Relaxed structures: Sn3O4

In Sn3O4, one Sn atom in 12 (3-fold site) was replaced by Ga or Sb. All runs used one cell of 28 atoms, in which the atoms and the lattice relaxed.

Ga substituting for Sn (3-fold site) in Sn3O4 (P21/c), 1 in 12, spin-polarized, relaxed in r2SCAN+rVV10:
28
Lattice="-0.4693 4.8114 5.7444 -0.457 -4.8087 5.7431 8.0405 -0.0102 -0.003" pbc="T T T"
O 7.124 -0.965 1.567
Sn 5.245 -0.02 1.658
Sn -0.226 -2.393 2.871
O 1.653 -1.497 2.879
O 5.963 1.489 2.867
Sn -0.21 2.4 2.877
Ga 2.066 -0.137 4.086
O 0.508 0.965 4.178
O 6.879 3.339 4.445
Sn 5.024 -2.366 4.548
O 6.917 -1.438 4.453
Sn 5.011 2.364 4.52
O 5.699 -3.935 5.725
O 1.442 -0.868 5.738
O 1.405 3.934 5.737
Sn -0.441 0.012 5.765
O 5.714 0.868 5.75
Sn 2.112 -2.418 6.94
Sn 2.116 2.418 6.946
O 0.227 -3.352 7.023
O 0.24 1.464 7.05
O 6.675 -0.96 7.333
Sn 4.795 -0.016 7.432
O 1.193 -1.505 8.599
O 5.464 1.544 8.613
Sn 1.868 0.021 9.811
O -0.013 0.962 9.901
Sn 7.109 -0.005 11.475

Ga substituting for Sn (3-fold site) in Sn3O4 (P21/c), 1 in 12, spin-polarized, relaxed in rVV10:
28
Lattice="-0.4877 4.9342 5.8654 -0.4739 -4.9345 5.8667 8.2006 -0.0115 -0.0149" pbc="T T T"
O 7.275 -0.988 1.594
Sn 5.364 -0.024 1.716
Sn -0.237 -2.456 2.933
O 6.063 1.566 2.908
Sn -0.219 2.462 2.936
O 1.701 -1.574 2.953
Ga 2.086 -0.147 4.151
O 0.505 0.984 4.263
O 7.053 -1.479 4.539
O 7.024 3.419 4.531
Sn 5.12 2.427 4.634
Sn 5.133 -2.436 4.664
O 5.788 -4.083 5.827
O 1.477 -0.859 5.868
Sn -0.459 0.011 5.889
O 5.807 0.853 5.851
O 1.439 4.079 5.866
Sn 2.127 -2.488 7.064
Sn 2.133 2.483 7.056
O 0.21 -3.437 7.169
O 0.229 1.502 7.198
O 6.805 -0.985 7.479
Sn 4.896 -0.017 7.601
O 1.217 -1.582 8.79
O 5.544 1.617 8.773
Sn 1.873 0.023 9.987
O -0.039 0.984 10.109
Sn 7.233 -0.009 11.708

Sb substituting for Sn (3-fold site) in Sn3O4 (P21/c), 1 in 12, relaxed in r2SCAN+rVV10:
28
Lattice="-0.588 4.7865 5.7091 -0.6099 -4.804 5.722 8.0756 0.0182 -0.1938" pbc="T T T"
O 7.111 -0.962 1.328
Sn 5.235 -0.003 1.389
O 5.97 1.474 2.647
O 1.543 -1.466 2.938
O 6.785 -1.386 4.187
Sb 2.204 -0.033 4.161
O 0.438 0.961 4.201
Sn 4.955 2.432 4.242
O 6.833 3.364 4.201
Sn 4.906 -2.357 4.261
O 5.616 -3.866 5.487
Sn 7.447 0.016 5.539
O 5.602 0.918 5.496
O 1.232 -0.947 5.712
O 1.278 3.892 5.74
O 0.076 -3.389 7.046
Sn 1.971 -2.468 6.999
O 0.092 1.422 7.042
Sn 1.979 2.385 6.965
O 6.482 -0.962 7.057
Sn 4.582 -0.012 7.122
O 5.294 1.508 8.336
Sn 7.154 2.395 8.369
Sn -0.89 -2.398 8.56
O 0.964 -1.495 8.591
Sn 1.656 0.021 9.828
O -0.232 0.965 9.886
Sn -1.193 -0.014 11.424
